Relaxed structures: Pm-3m RuAl(100) on P4/mmm NbRu(101)

3 cells of RuAl(100) on 2 of NbRu(101), with [010] along [010]; the film is strained by +2.0% and +2.0% in the plane and −1.6% along its normal. The learned potential PET-MAD placed the film on the substrate, for up to three pairs of terminations. DFT then relaxed up to 6 Å on each side of the interface, with the rest of the substrate held and the rest of the film rigid, and the same atoms of each slab alone.

The interface (12 Al, 12 Nb and 24 Ru atoms), relaxed in r2SCAN+rVV10:
48
Lattice="3.0387 0 0 0 9.118 0 0 0 38.4" pbc="T T F"
Nb 0.001 3.106 7.483
Nb 0.001 7.665 7.483
Ru 1.526 0.832 7.715
Ru 1.526 5.391 7.715
Ru 1.518 3.11 9.699
Ru 1.518 7.669 9.699
Nb 0.002 0.823 9.787
Nb 0.002 5.382 9.787
Ru 1.519 0.763 12.031
Nb 0 3.042 12.031
Ru 1.519 5.322 12.031
Nb 0 7.601 12.031
Ru 1.519 7.585 14.22
Nb 0 0.798 14.28
Nb 3.038 5.262 14.279
Ru 1.52 3.032 14.357
Nb 0 7.595 16.411
Ru 1.52 0.778 16.485
Ru 1.519 5.295 16.486
Nb 0 3.036 16.702
Ru 1.52 7.597 18.351
Ru 1.52 3.037 18.628
Nb 0.001 0.643 19.111
Nb 0.001 5.435 19.11
Ru 1.522 7.594 20.8
Ru 1.522 1.587 20.902
Ru 1.522 4.489 20.9
Al 0.003 6.115 22.32
Al 0.003 9.078 22.32
Al 0.003 3.04 22.461
Ru 1.522 1.487 23.806
Ru 1.522 4.591 23.808
Ru 1.522 7.598 23.808
Al 0.003 3.039 25.282
Al 0.003 6.088 25.285
Al 0.003 9.109 25.285
Ru 1.522 1.519 26.757
Ru 1.522 4.559 26.757
Ru 1.522 7.598 26.757
Al 0.004 0 28.175
Al 0.004 3.039 28.175
Al 0.004 6.079 28.175
Ru 1.522 1.518 29.739
Ru 1.522 4.557 29.739
Ru 1.522 7.596 29.739
Al 0.003 0.001 30.951
Al 0.003 3.041 30.951
Al 0.003 6.08 30.951

The strained slab of Pm-3m RuAl(100) alone (12 Al and 12 Ru atoms), relaxed in r2SCAN+rVV10:
24
Lattice="3.0387 0 0 0 9.118 0 0 0 23.04" pbc="T T F"
Ru 1.523 1.704 6.57
Ru 1.523 4.307 6.552
Ru 1.523 7.65 6.697
Al 0.004 5.937 7.842
Al 0.004 0.152 7.914
Al 0.004 3.031 8.089
Ru 1.523 7.588 9.293
Ru 1.523 4.586 9.438
Ru 1.523 1.51 9.468
Al 0.004 3.053 10.899
Al 0.004 6.118 10.865
Al 0.004 9.07 10.866
Ru 1.523 1.522 12.333
Ru 1.523 4.562 12.333
Ru 1.523 7.601 12.333
Al 0.005 0.003 13.751
Al 0.005 3.042 13.751
Al 0.005 6.082 13.751
Ru 1.523 1.521 15.316
Ru 1.523 4.56 15.316
Ru 1.523 7.599 15.316
Al 0.004 0.004 16.528
Al 0.004 3.043 16.528
Al 0.004 6.083 16.528
